Relaxed point defects in AgVO3 (Cm)

Each is one defect in a periodic cell, named by the atoms that it adds and removes. Nearby atoms may have rearranged, and its site needn't be the most stable one. Unless it was free, the lattice is the bulk crystal's, which may come from another functional.

One V vacancy (Ag16O48V15, net moment 1 μB), relaxed in r2SCAN:
79
Lattice="-9.0528 -5.3292 0.0014 -16.0824 -3.5528 -7.7493 2.0232 -7.1055 -7.7521" pbc="T T T"
V -20.168 -14.174 -14.78
O -15.489 -10.552 -13.361
V -17.109 -14.183 -13.152
V -17.142 -10.579 -13.069
Ag -14.019 -12.378 -12.84
O -19.705 -14.18 -12.658
O -17.45 -12.415 -12.612
Ag -14.08 -8.829 -12.64
V -20.045 -12.399 -12.155
V -10.955 -10.634 -12.192
O -21.721 -12.423 -11.989
O -12.598 -10.678 -11.962
O -8.106 -8.853 -11.08
O -17.192 -10.71 -10.961
O -19.462 -12.423 -10.616
V -16.813 -12.415 -10.567
O -15.129 -12.396 -10.636
O -10.307 -10.668 -10.648
V -7.739 -10.604 -10.581
O -19.384 -8.783 -10.608
V -16.982 -8.815 -10.621
O -15.298 -8.804 -10.583
Ag -4.653 -8.808 -9.901
Ag -13.837 -10.576 -9.842
Ag -13.752 -7.08 -9.764
Ag -10.325 -8.865 -9.169
Ag -10.221 -12.364 -9.013
O -8.145 -10.546 -8.943
O -17.416 -9.097 -8.884
O -8.128 -7.235 -8.928
Ag -19.497 -9.836 -8.788
O -3.714 -7.043 -8.695
O -12.592 -5.179 -8.73
O -12.67 -8.864 -8.622
Ag -6.863 -8.854 -7.865
Ag -16.326 -7.078 -7.881
Ag -16.184 -10.684 -7.808
Ag -7.106 -12.383 -7.73
O -14.871 -8.789 -7.085
O -14.688 -5.378 -7.133
V -13.022 -5.295 -7.053
V -13.2 -8.835 -7.007
V -4.017 -7.063 -7.048
O -5.726 -7.018 -6.999
O -5.795 -10.648 -6.948
O -19.894 -7.101 -6.894
O -10.74 -5.319 -6.884
O -9.992 -8.921 -6.828
O -1.79 -7.035 -6.838
O -3.84 -8.847 -6.575
O -12.751 -7.096 -6.599
O -12.87 -3.518 -6.556
O -3.787 -5.258 -6.546
O -8.884 -8.908 -6.322
O -17.502 -7.049 -5.732
O -8.377 -5.362 -5.627
V -10.021 -5.376 -5.329
O -12.708 -8.835 -4.973
Ag -6.975 -7.126 -5
O -12.616 -5.29 -4.988
Ag -6.994 -3.504 -4.99
O -3.633 -7.073 -4.898
O -10.356 -3.525 -4.864
O -10.391 -6.999 -4.758
O -1.424 -5.374 -4.708
V -12.929 -7.064 -4.467
V -3.903 -5.271 -4.451
O -14.587 -7.027 -4.299
O -5.542 -5.271 -4.235
O -10.028 -5.242 -3.244
O -8.112 -7.193 -2.935
V -9.799 -7.107 -2.863
O -12.351 -7.004 -2.896
O -8.075 -3.467 -2.858
O -1.193 -3.515 -2.904
Ag -6.827 -5.321 -2.119
Ag -3.328 -3.166 -1.252
O -1.092 -1.561 -1.184
O -5.817 -3.527 -0.93

Si in place of one V atom (Ag16O48SiV15, charge -1), loosely relaxed in r2SCAN:
80
Lattice="-9.0528 -5.3292 0.0014 -7.0296 1.7764 -7.7507 2.0232 -7.1055 -7.7521" pbc="T T T"
V -11.062 -8.886 -14.769
O -6.325 -5.324 -13.416
V -7.98 -5.281 -13.175
O -10.448 -8.882 -12.691
Ag -13.955 -8.833 -12.655
O -8.298 -7.097 -12.668
Ag -4.859 -7.068 -12.667
V -10.779 -10.654 -12.142
V -10.755 -7.105 -12.14
O -12.403 -7.109 -11.873
O -3.384 -5.3 -11.905
O -8.015 -5.31 -11.059
O -8.008 -8.881 -11.025
O -10.096 -10.654 -10.61
V -7.74 -10.665 -10.585
O -10.062 -7.097 -10.61
V -7.747 -7.092 -10.57
O -6.045 -7.093 -10.647
O -10.113 -3.558 -10.642
V -7.756 -3.56 -10.571
O -6.051 -3.566 -10.566
Ag -4.753 -8.883 -9.82
Ag -13.747 -7.113 -9.846
Ag -4.679 -5.316 -9.83
O -8.007 -10.711 -8.907
O -8.01 -7.032 -8.893
O -8.082 -3.507 -8.905
O -3.72 -7.11 -8.699
O -12.756 -5.337 -8.689
O -3.613 -3.542 -8.663
Ag -10.528 -3.579 -8.452
Ag -10.351 -7.381 -8.374
Ag -1.313 -5.06 -8.378
Ag -7.045 1.749 -7.755
Ag -7.256 -8.884 -7.65
Ag -6.986 -5.292 -7.735
Ag -6.985 -1.792 -7.737
O -5.723 -7.127 -6.96
V -4.029 -7.115 -7.031
O -1.604 -7.093 -6.987
V -13.058 -5.332 -7.025
O -10.685 -5.347 -6.967
O -5.654 -3.557 -6.967
V -3.922 -3.557 -6.994
O -10.651 -1.786 -6.968
O -5.717 0.018 -6.959
O -5.722 -10.669 -6.944
O -1.746 -3.554 -6.739
O -3.718 -8.889 -6.558
O -12.77 -3.552 -6.555
O -3.75 -5.355 -6.533
O -3.758 -1.755 -6.518
O -8.358 -5.336 -5.671
O -8.335 -1.777 -5.65
O -8.359 -8.882 -5.595
V -10.006 -5.383 -5.412
V -9.989 -1.777 -5.403
Si -0.904 -3.555 -5.295
O -10.317 -7.171 -4.923
Ag -6.936 -7.165 -4.912
O -3.407 -7.115 -4.945
O -1.256 -5.269 -4.931
O -10.325 -3.563 -4.906
Ag -6.853 -3.57 -4.941
O -3.598 -3.559 -4.876
O -3.43 0.008 -4.929
V -3.802 -5.347 -4.406
V -3.803 -1.774 -4.398
O -5.46 -5.428 -4.148
O -5.458 -1.715 -4.126
O -0.957 -3.559 -3.446
O -10.051 -5.347 -3.305
O -8.059 -3.562 -2.919
O -3.078 -1.778 -2.886
O -8.097 -7.095 -2.823
V -0.744 -1.773 -2.818
Ag -6.741 -5.333 -2.081
O -1.059 -1.842 -1.149
O -5.743 -3.555 -0.937
Ag -3.51 -1.768 -0.7

Si in place of one V atom (Ag16O48SiV15, charge +1, atomic moments summing to 1.9 μB), loosely relaxed in r2SCAN:
80
Lattice="-9.0528 -5.3292 0.0014 -7.0296 1.7764 -7.7507 2.0232 -7.1055 -7.7521" pbc="T T T"
V -11.052 -8.887 -14.713
O -6.288 -5.312 -13.432
V -7.94 -5.319 -13.168
O -10.443 -8.886 -12.655
O -8.275 -7.1 -12.665
Ag -13.892 -8.9 -12.608
Ag -4.828 -7.046 -12.6
V -10.725 -10.664 -12.143
V -10.79 -7.104 -12.134
O -12.439 -7.125 -11.853
O -3.277 -5.332 -11.727
O -8.014 -5.322 -11.06
O -7.958 -8.913 -11.033
O -9.792 -10.663 -10.679
Si -7.892 -10.662 -10.715
O -10.069 -7.097 -10.619
V -7.757 -7.118 -10.559
O -6.042 -7.065 -10.632
O -10.129 -3.549 -10.648
V -7.749 -3.549 -10.567
O -6.041 -3.539 -10.637
Ag -4.89 -8.957 -9.82
Ag -13.786 -7.077 -9.784
Ag -4.743 -5.347 -9.774
O -7.959 -10.667 -9.007
O -8.043 -7.09 -8.888
O -8.042 -3.538 -8.897
O -3.763 -7.241 -8.688
O -3.799 -3.549 -8.663
O -12.81 -5.223 -8.646
Ag -10.533 -3.528 -8.47
Ag -10.509 -7.057 -8.436
Ag -1.135 -5.282 -8.432
Ag -7.026 -8.936 -7.863
Ag -7.031 -5.339 -7.77
Ag -7.031 -1.753 -7.77
V -4.061 -7.137 -7.024
O -1.598 -7.089 -6.979
V -13.114 -5.318 -6.981
V -4.088 -3.565 -6.996
O -1.634 -3.55 -6.981
O -5.723 -10.675 -6.863
O -5.767 -7.191 -6.933
O -10.652 -5.292 -6.934
O -5.798 -3.551 -6.864
O -10.631 -1.812 -6.925
O -5.769 0.074 -6.899
O -3.794 -5.351 -6.588
O -3.782 -1.761 -6.566
O -3.713 -8.897 -6.52
O -12.772 -3.554 -6.438
O -8.335 -8.887 -5.701
O -8.28 -5.396 -5.681
O -8.263 -1.721 -5.667
V -9.929 -5.358 -5.396
V -0.928 -3.558 -5.423
V -9.915 -1.748 -5.387
O -3.493 -3.56 -4.963
Ag -6.873 -7.157 -4.88
O -10.319 -7.108 -4.92
O -3.478 -7.108 -4.946
O -1.273 -5.327 -4.933
O -3.441 -0.012 -4.919
O -10.167 -3.553 -4.836
Ag -6.955 -3.559 -4.845
V -3.81 -5.339 -4.407
V -3.796 -1.788 -4.394
O -5.466 -5.338 -4.139
O -5.449 -1.773 -4.122
O -9.994 -5.303 -3.295
O -0.996 -3.552 -3.32
O -8.156 -3.558 -2.959
O -8.075 -7.137 -2.881
O -3.078 -1.795 -2.885
V -0.737 -1.762 -2.816
Ag -6.912 -5.282 -2.07
O -1.03 -1.778 -1.145
O -5.758 -3.602 -0.879
Ag -3.506 -1.763 -0.699
Ag -9.042 -5.289 -0.114

Si in place of one V atom (Ag16O48SiV15, atomic moments summing to 0.9 μB), loosely relaxed in r2SCAN:
80
Lattice="-9.0528 -5.3292 0.0014 -7.0296 1.7764 -7.7507 2.0232 -7.1055 -7.7521" pbc="T T T"
V -11.035 -8.884 -14.713
O -6.312 -5.316 -13.417
V -7.961 -5.323 -13.154
O -10.441 -8.883 -12.652
O -8.299 -7.104 -12.659
Ag -13.901 -8.897 -12.609
Ag -4.827 -7.038 -12.597
V -10.724 -10.664 -12.147
V -10.782 -7.098 -12.138
O -12.433 -7.113 -11.87
O -3.277 -5.337 -11.732
O -8.033 -5.322 -11.055
O -7.976 -8.911 -11.031
O -9.799 -10.661 -10.683
Si -7.892 -10.666 -10.706
O -10.08 -7.095 -10.616
O -6.061 -7.059 -10.615
V -7.766 -3.551 -10.555
O -10.123 -3.543 -10.644
O -6.06 -3.547 -10.642
V -7.767 -7.124 -10.543
Ag -4.868 -8.974 -9.832
Ag -13.785 -7.076 -9.802
Ag -4.746 -5.338 -9.786
O -7.989 -10.676 -9.01
O -8.052 -7.088 -8.874
O -8.042 -3.547 -8.884
O -3.742 -7.202 -8.702
O -12.797 -5.223 -8.655
O -3.793 -3.534 -8.677
Ag -10.551 -3.549 -8.469
Ag -10.509 -7.083 -8.424
Ag -1.133 -5.323 -8.409
Ag -7.016 -8.951 -7.843
Ag -7.023 -5.336 -7.749
Ag -7.026 -1.76 -7.749
O -5.739 -7.169 -6.954
V -4.036 -7.13 -7.04
O -1.613 -7.102 -6.972
V -13.097 -5.314 -6.992
V -4.061 -3.562 -7.006
O -1.657 -3.555 -6.974
O -5.703 -10.672 -6.855
O -10.66 -5.295 -6.931
O -5.77 -3.55 -6.861
O -10.638 -1.823 -6.914
O -5.75 0.069 -6.913
O -3.769 -5.343 -6.587
O -3.765 -1.759 -6.568
O -3.7 -8.891 -6.527
O -12.761 -3.555 -6.438
O -8.358 -8.888 -5.697
O -8.299 -5.416 -5.675
O -8.275 -1.707 -5.659
V -9.945 -5.364 -5.387
V -0.946 -3.559 -5.411
V -9.922 -1.75 -5.372
O -3.481 -3.556 -4.958
Ag -6.874 -7.157 -4.883
O -10.347 -7.113 -4.918
O -3.457 -7.104 -4.942
O -1.295 -5.329 -4.934
Ag -6.949 -3.552 -4.851
O -3.422 -0.007 -4.916
O -10.173 -3.556 -4.833
V -3.795 -5.336 -4.412
V -3.781 -1.783 -4.398
O -5.448 -5.34 -4.15
O -5.431 -1.759 -4.135
O -10.018 -5.313 -3.292
O -1.01 -3.557 -3.317
O -8.181 -3.569 -2.985
O -8.095 -7.148 -2.865
O -3.079 -1.792 -2.879
V -0.751 -1.76 -2.798
Ag -6.908 -5.26 -2.077
O -1.038 -1.792 -1.129
O -5.73 -3.598 -0.873
Ag -3.511 -1.81 -0.686
Ag -9.032 -5.274 -0.099

Zr in place of one V atom (Ag16O48V15Zr, charge -1), loosely relaxed in r2SCAN:
80
Lattice="-9.0528 -5.3292 0.0014 -7.0296 1.7764 -7.7507 2.0232 -7.1055 -7.7521" pbc="T T T"
V -10.944 -8.884 -14.744
O -6.339 -5.334 -13.379
V -7.995 -5.326 -13.178
V -7.929 -8.87 -13.113
Ag -13.923 -8.873 -12.694
O -10.44 -8.882 -12.674
O -8.334 -7.077 -12.692
Ag -4.845 -7.102 -12.624
V -10.783 -10.662 -12.172
V -10.782 -7.096 -12.172
O -12.44 -7.112 -11.936
O -3.384 -5.328 -11.93
O -7.987 -8.759 -11.052
O -8.085 -5.292 -11.078
O -6.097 -3.545 -10.67
O -10.095 -10.662 -10.628
O -10.111 -7.071 -10.637
O -6.057 -6.97 -10.606
O -10.123 -3.543 -10.648
V -7.797 -3.547 -10.562
V -7.757 -7.029 -10.534
Zr -7.777 -10.67 -10.367
Ag -4.722 -8.876 -9.79
Ag -13.755 -7.126 -9.844
Ag -4.708 -5.294 -9.836
O -8.061 -7.008 -8.867
O -8.061 -3.542 -8.89
O -8.062 -0.095 -8.872
O -3.718 -7.143 -8.721
O -12.75 -5.291 -8.71
O -3.75 -3.543 -8.717
Ag -10.507 -7.094 -8.453
Ag -10.549 -3.526 -8.461
O -8.095 -10.666 -8.439
Ag -1.428 -5.333 -8.411
Ag -6.99 -8.87 -7.694
Ag -7.024 -5.31 -7.721
Ag -7.015 -1.784 -7.719
Ag -6.993 1.749 -7.685
O -5.715 -7.142 -6.958
V -4.008 -7.123 -7.048
O -1.633 -7.126 -6.997
V -13.041 -5.317 -7.037
O -10.678 -5.329 -6.971
V -4.03 -3.554 -7.037
O -1.674 -3.542 -7.004
O -5.696 0.035 -6.954
O -5.603 -10.67 -6.912
O -5.739 -3.55 -6.924
O -10.628 -1.778 -6.926
O -3.749 -5.335 -6.604
O -3.743 -1.768 -6.591
O -3.678 -8.87 -6.546
O -12.715 -3.569 -6.519
O -8.384 -8.867 -5.656
O -8.351 -5.392 -5.668
O -8.304 -1.732 -5.627
V -9.997 -5.345 -5.399
V -0.983 -3.555 -5.438
O -10.401 -7.135 -4.971
O -3.446 -7.098 -4.964
O -1.344 -5.326 -4.967
O -3.493 -3.556 -4.978
Ag -6.887 -7.107 -4.883
O -10.285 -3.556 -4.923
Ag -6.867 -3.564 -4.869
O -3.418 0.001 -4.938
V -3.771 -5.335 -4.43
V -3.755 -1.774 -4.422
O -5.423 -5.374 -4.184
O -5.406 -1.727 -4.177
O -10.018 -5.465 -3.323
O -1.062 -3.582 -3.346
O -8.087 -7.239 -2.865
O -3.079 -1.803 -2.892
O -7.835 -3.558 -2.796
V -0.737 -1.853 -2.787
Ag -6.752 -5.348 -2.034
O -5.583 -3.567 -0.892
Ag -3.505 -1.819 -0.713

Zr in place of one V atom (Ag16O48V15Zr, charge +1, atomic moments summing to 1.9 μB), loosely relaxed in r2SCAN:
80
Lattice="-9.0528 -5.3292 0.0014 -7.0296 1.7764 -7.7507 2.0232 -7.1055 -7.7521" pbc="T T T"
V -10.971 -8.888 -14.718
O -12.664 -8.891 -14.61
O -6.312 -5.316 -13.423
V -7.968 -5.318 -13.197
O -10.439 -8.89 -12.66
O -8.3 -7.074 -12.707
Ag -13.915 -8.868 -12.636
Ag -4.841 -7.103 -12.626
V -10.786 -10.667 -12.152
V -10.777 -7.099 -12.149
O -12.429 -7.116 -11.888
O -3.377 -5.333 -11.888
O -7.945 -8.766 -11.066
O -8.048 -5.295 -11.087
O -10.133 -3.542 -10.653
O -10.068 -10.676 -10.605
O -10.069 -7.075 -10.63
V -7.728 -7.024 -10.554
O -6.016 -6.997 -10.633
V -7.778 -3.543 -10.573
O -6.076 -3.536 -10.648
Zr -7.81 -10.668 -10.419
Ag -4.771 -8.895 -9.755
Ag -13.757 -7.114 -9.812
Ag -4.719 -5.319 -9.808
O -8.021 -7.037 -8.884
O -8.068 -3.531 -8.906
O -8.031 -0.058 -8.892
O -3.741 -7.225 -8.703
O -12.788 -5.224 -8.691
O -3.776 -3.562 -8.705
Ag -10.497 -7.058 -8.466
Ag -10.536 -3.506 -8.469
O -8.067 -10.677 -8.445
Ag -1.404 -5.3 -8.415
Ag -7.028 -5.322 -7.755
Ag -7.017 -1.772 -7.756
Ag -6.972 -8.893 -7.716
Ag -16.015 -3.555 -7.709
V -4.033 -7.136 -7.026
O -1.633 -7.104 -7.006
V -13.073 -5.317 -7.011
O -10.7 -5.326 -6.986
V -4.067 -3.56 -7.031
O -1.673 -3.539 -7.013
O -5.747 -7.191 -6.928
O -5.781 -3.554 -6.921
O -10.634 -1.773 -6.946
O -5.74 0.075 -6.922
O -3.79 -5.349 -6.621
O -3.787 -1.761 -6.603
O -3.686 -8.885 -6.528
O -12.741 -3.565 -6.489
O -8.361 -8.866 -5.696
O -8.344 -5.374 -5.7
O -8.289 -1.756 -5.651
V -0.96 -3.554 -5.458
V -9.992 -5.348 -5.43
V -9.943 -1.762 -5.389
O -10.382 -7.134 -4.984
O -3.466 -7.097 -4.964
O -1.323 -5.323 -4.968
O -3.515 -3.56 -4.985
Ag -6.88 -7.112 -4.884
O -10.285 -3.556 -4.933
Ag -6.89 -3.564 -4.887
O -3.442 -0.009 -4.933
V -3.795 -5.336 -4.42
V -3.777 -1.785 -4.404
O -5.454 -5.363 -4.156
O -5.432 -1.746 -4.136
O -1.027 -3.568 -3.355
O -9.987 -5.457 -3.345
O -8.042 -7.198 -2.88
O -3.074 -1.809 -2.89
O -7.79 -3.577 -2.802
V -0.704 -1.847 -2.81
Ag -6.802 -5.341 -1.991
O -5.647 -3.596 -0.884
Ag -3.477 -1.79 -0.712

Zr in place of one V atom (Ag16O48V15Zr, atomic moments summing to 1 μB), loosely relaxed in r2SCAN:
80
Lattice="-9.0528 -5.3292 0.0014 -7.0296 1.7764 -7.7507 2.0232 -7.1055 -7.7521" pbc="T T T"
Ag -13.987 -10.654 -15.441
V -10.954 -8.886 -14.725
O -12.649 -8.894 -14.622
O -6.322 -5.318 -13.401
V -7.978 -5.321 -13.187
O -10.442 -8.886 -12.668
O -8.316 -7.075 -12.702
Ag -13.917 -8.869 -12.642
Ag -4.841 -7.11 -12.622
V -10.779 -10.667 -12.162
V -10.778 -7.093 -12.163
O -12.434 -7.107 -11.917
O -3.374 -5.339 -11.91
O -7.971 -8.764 -11.065
O -8.062 -5.294 -11.082
O -10.128 -3.539 -10.653
O -6.085 -3.543 -10.651
O -10.077 -10.67 -10.614
O -10.092 -7.071 -10.636
O -6.036 -6.991 -10.614
V -7.786 -3.546 -10.563
V -7.74 -7.03 -10.543
Zr -7.787 -10.672 -10.413
Ag -4.725 -8.913 -9.77
Ag -13.751 -7.116 -9.828
Ag -4.715 -5.313 -9.824
O -8.04 -7.037 -8.875
O -8.061 -3.54 -8.894
O -8.043 -0.061 -8.876
O -3.723 -7.186 -8.718
O -12.764 -5.249 -8.705
O -3.756 -3.557 -8.721
O -8.094 -10.679 -8.454
Ag -10.492 -7.091 -8.456
Ag -10.54 -3.513 -8.466
Ag -1.409 -5.322 -8.42
Ag -6.962 -8.906 -7.702
Ag -7.022 -5.322 -7.742
Ag -7.011 -1.774 -7.741
O -5.728 -7.169 -6.956
V -4.019 -7.131 -7.045
O -1.625 -7.112 -7.004
V -13.056 -5.316 -7.031
O -10.679 -5.326 -6.987
V -4.039 -3.559 -7.044
O -1.672 -3.55 -7.014
O -5.752 -3.552 -6.932
O -10.633 -1.777 -6.935
O -5.716 0.06 -6.944
O -3.764 -5.344 -6.622
O -3.76 -1.763 -6.61
O -3.679 -8.877 -6.542
O -12.726 -3.567 -6.506
O -8.374 -8.875 -5.682
O -8.345 -5.385 -5.682
O -8.296 -1.748 -5.64
V -9.995 -5.35 -5.421
V -0.972 -3.557 -5.45
V -9.947 -1.762 -5.375
O -10.394 -7.137 -4.987
O -3.451 -7.096 -4.969
O -1.337 -5.326 -4.969
O -3.489 -3.558 -4.991
Ag -6.883 -7.108 -4.885
O -10.287 -3.558 -4.93
Ag -6.877 -3.564 -4.905
O -3.421 -0.005 -4.942
V -3.777 -5.333 -4.43
V -3.757 -1.782 -4.42
O -5.432 -5.356 -4.183
O -5.41 -1.747 -4.168
O -10.007 -5.466 -3.337
O -1.036 -3.574 -3.349
O -8.061 -7.21 -2.863
O -3.074 -1.809 -2.896
O -7.817 -3.574 -2.841
V -0.715 -1.849 -2.792
Ag -6.76 -5.322 -2.006
O -5.608 -3.586 -0.881
Ag -3.487 -1.812 -0.713

Al in place of one V atom (Ag16AlO48V15, charge -2), loosely relaxed in r2SCAN:
80
Lattice="-9.0528 -5.3292 0.0014 -7.0296 1.7764 -7.7507 2.0232 -7.1055 -7.7521" pbc="T T T"
Ag -5.019 -5.333 -15.486
V -11.08 -8.884 -14.753
O -6.331 -5.3 -13.397
V -7.988 -5.28 -13.158
O -10.468 -8.883 -12.686
Ag -13.989 -8.791 -12.668
O -8.284 -7.105 -12.668
Ag -4.827 -7.081 -12.702
V -10.81 -10.646 -12.14
V -10.767 -7.106 -12.138
O -3.42 -5.283 -11.919
O -12.406 -7.105 -11.846
O -7.992 -8.881 -11.037
O -7.995 -5.333 -11.036
O -5.997 -7.111 -10.692
O -10.137 -10.654 -10.607
O -10.053 -7.088 -10.613
V -7.701 -7.09 -10.587
O -10.119 -3.609 -10.6
O -6.091 -3.555 -10.563
V -7.792 -3.551 -10.529
Ag -4.661 -8.888 -9.856
Ag -13.811 -7.09 -9.865
Ag -4.726 -5.332 -9.845
O -7.961 -10.697 -8.938
O -7.949 -7.032 -8.914
O -8.08 -3.566 -8.848
O -3.723 -3.542 -8.77
O -3.735 -7.119 -8.684
O -12.747 -5.326 -8.699
Ag -10.358 -7.36 -8.42
Ag -1.315 -5.13 -8.393
Ag -10.539 -3.577 -8.423
Ag -6.956 -5.291 -7.701
Ag -6.962 -1.806 -7.745
Ag -7.773 -8.878 -7.559
V -3.854 -3.555 -7.081
V -4.05 -7.103 -7.012
O -1.605 -7.092 -6.977
V -13.04 -5.337 -7.03
O -10.711 -5.346 -6.955
O -10.636 -1.784 -6.958
O -5.702 0.022 -6.968
O -5.727 -10.686 -6.93
O -5.731 -7.109 -6.926
O -5.606 -3.542 -6.918
O -1.854 -3.548 -6.893
O -3.726 -8.89 -6.539
O -3.742 -5.348 -6.548
O -12.761 -3.549 -6.55
O -3.746 -1.749 -6.541
O -8.384 -5.366 -5.659
O -8.31 -1.778 -5.656
O -8.382 -8.86 -5.506
V -10.033 -5.377 -5.392
V -9.963 -1.774 -5.399
Al -1.071 -3.548 -5.266
Ag -6.822 -3.591 -4.972
Ag -6.947 -7.165 -4.902
O -10.435 -7.093 -4.863
O -3.43 -7.121 -4.944
O -1.355 -5.339 -4.877
O -10.314 -3.552 -4.897
O -3.455 0.025 -4.921
O -3.427 -3.554 -4.847
V -3.744 -5.343 -4.397
V -3.738 -1.77 -4.389
O -5.408 -5.378 -4.171
O -5.401 -1.767 -4.168
O -10.033 -5.323 -3.276
O -1.026 -3.551 -3.265
O -8.005 -3.555 -2.957
V -9.708 -3.559 -2.857
O -8.119 -7.093 -2.797
V -0.77 -1.78 -2.769
O -3.094 -1.72 -2.837
Ag -6.714 -5.336 -2.102
O -1.062 -1.789 -1.092
O -5.74 -3.555 -0.923
Ag -3.548 -1.768 -0.675

Al in place of one V atom (Ag16AlO48V15, atomic moments summing to 1.9 μB), loosely relaxed in r2SCAN:
80
Lattice="-9.0528 -5.3292 0.0014 -7.0296 1.7764 -7.7507 2.0232 -7.1055 -7.7521" pbc="T T T"
V -10.987 -8.888 -14.702
O -12.682 -8.902 -14.594
O -6.305 -5.302 -13.445
V -7.955 -5.323 -13.176
O -8.276 -7.091 -12.676
Ag -13.892 -8.894 -12.619
O -10.43 -8.881 -12.635
Ag -4.824 -7.05 -12.618
V -10.72 -10.664 -12.117
V -10.781 -7.1 -12.135
O -12.431 -7.122 -11.862
O -3.294 -5.327 -11.769
O -8.04 -5.31 -11.084
O -7.929 -8.853 -11.039
O -10.158 -3.535 -10.652
O -6.068 -3.539 -10.653
O -9.885 -10.672 -10.626
Al -7.87 -10.67 -10.621
O -10.071 -7.077 -10.617
V -7.742 -7.104 -10.565
O -6.029 -7.014 -10.638
V -7.77 -3.549 -10.581
Ag -4.897 -8.944 -9.798
Ag -13.774 -7.085 -9.794
Ag -4.725 -5.331 -9.791
O -8.031 -7.075 -8.89
O -8.066 -3.541 -8.913
O -7.97 -10.675 -8.793
O -3.764 -7.273 -8.704
O -12.806 -5.161 -8.67
O -3.807 -3.54 -8.689
Ag -10.542 -3.532 -8.453
Ag -10.479 -7.063 -8.43
Ag -1.156 -5.306 -8.398
Ag -6.99 -8.946 -7.847
Ag -7.043 -5.334 -7.764
Ag -7.044 -1.753 -7.758
V -4.054 -7.144 -7.037
O -1.624 -7.098 -6.986
V -13.092 -5.295 -6.999
V -4.094 -3.557 -7.018
O -1.667 -3.55 -6.993
O -5.761 -7.225 -6.949
O -10.686 -5.323 -6.939
O -5.803 -3.548 -6.889
O -10.631 -1.789 -6.91
O -5.751 0.126 -6.919
O -3.812 -5.355 -6.627
O -3.805 -1.748 -6.602
O -3.685 -8.89 -6.51
O -12.726 -3.556 -6.441
O -8.358 -8.892 -5.719
O -8.311 -5.388 -5.69
O -8.265 -1.746 -5.653
V -9.957 -5.344 -5.389
V -0.949 -3.555 -5.435
V -9.915 -1.772 -5.361
O -3.483 -7.096 -4.953
O -1.312 -5.327 -4.953
O -3.523 -3.557 -4.986
Ag -6.883 -7.154 -4.894
O -10.351 -7.123 -4.943
O -10.221 -3.559 -4.889
O -3.444 -0.014 -4.915
Ag -6.936 -3.569 -4.837
V -3.816 -5.335 -4.419
V -3.796 -1.782 -4.401
O -5.475 -5.351 -4.159
O -5.449 -1.752 -4.128
O -9.973 -5.372 -3.309
O -1.021 -3.559 -3.346
O -8.062 -7.185 -2.879
O -8.003 -3.564 -2.861
O -3.094 -1.806 -2.888
V -0.725 -1.78 -2.822
Ag -6.919 -5.29 -2.052
O -1.025 -1.801 -1.149
O -5.688 -3.603 -0.866
Ag -3.489 -1.804 -0.693
Ag -9.007 -5.285 -0.096

Al in place of one V atom (Ag16AlO48V15, charge +2), loosely relaxed in r2SCAN:
80
Lattice="-9.0528 -5.3292 0.0014 -7.0296 1.7764 -7.7507 2.0232 -7.1055 -7.7521" pbc="T T T"
V -11.119 -8.859 -14.73
O -6.223 -5.319 -13.418
V -7.989 -8.854 -13.182
V -7.886 -5.314 -13.196
O -10.404 -8.849 -12.739
O -8.242 -7.094 -12.714
Ag -13.834 -8.889 -12.583
Ag -4.793 -7.092 -12.569
Al -10.452 -10.659 -12.476
V -10.762 -7.117 -12.15
O -12.404 -7.106 -11.838
O -3.085 -5.33 -11.557
O -7.951 -5.33 -11.073
O -7.991 -8.896 -11.045
O -6 -7.119 -10.673
O -1.887 -5.386 -10.697
O -5.984 -3.562 -10.666
O -10.003 -7.108 -10.65
V -7.726 -7.103 -10.574
O -10.008 -3.561 -10.647
V -7.715 -3.552 -10.58
Ag -4.677 -8.868 -9.78
Ag -13.795 -7.111 -9.807
Ag -4.792 -5.338 -9.753
O -8.147 -10.659 -8.968
O -7.981 -7.075 -8.902
O -7.983 -3.563 -8.906
O -3.758 -3.575 -8.654
O -3.768 -7.085 -8.64
O -12.854 -5.361 -8.637
Ag -10.539 -7.062 -8.496
Ag -1.546 -5.311 -8.507
Ag -10.506 -3.517 -8.493
Ag -7.079 -8.892 -7.784
Ag -7.043 -5.317 -7.746
Ag -7.047 -1.784 -7.731
V -4.09 -7.094 -6.972
O -1.525 -7.094 -7.008
V -13.137 -5.371 -6.964
O -10.672 -5.308 -7.006
V -4.063 -3.569 -6.986
O -1.559 -3.542 -7.003
O -10.641 -1.78 -7.006
O -5.806 -10.668 -6.878
O -5.795 -7.067 -6.876
O -5.769 -3.577 -6.888
O -5.797 -0.007 -6.818
O -3.79 -8.868 -6.576
O -3.772 -1.801 -6.56
O -3.726 -5.332 -6.532
O -12.842 -3.558 -6.538
O -8.275 -8.887 -5.682
O -8.386 -5.234 -5.641
O -8.358 -1.863 -5.634
V -10.037 -5.351 -5.428
V -0.881 -3.559 -5.449
O -3.424 -7.114 -4.961
O -3.369 -0.038 -4.982
O -10.279 -7.114 -4.946
Ag -6.88 -7.088 -4.865
O -1.218 -5.328 -4.948
O -3.413 -3.555 -4.948
Ag -6.843 -3.561 -4.842
O -10.536 -3.547 -4.844
V -3.729 -5.333 -4.4
V -3.726 -1.774 -4.394
O -5.376 -5.335 -4.096
O -5.373 -1.79 -4.094
O -10.034 -5.308 -3.293
O -0.917 -3.55 -3.303
O -8.043 -7.064 -2.9
O -2.985 -1.786 -2.884
V -9.692 -3.552 -2.835
O -7.992 -3.557 -2.813
V -0.708 -1.773 -2.807
Ag -6.735 -5.359 -2.02
O -0.966 -1.776 -1.131
O -5.789 -3.582 -0.888
Ag -3.498 -1.733 -0.731
Ag -9.078 -5.319 -0.04
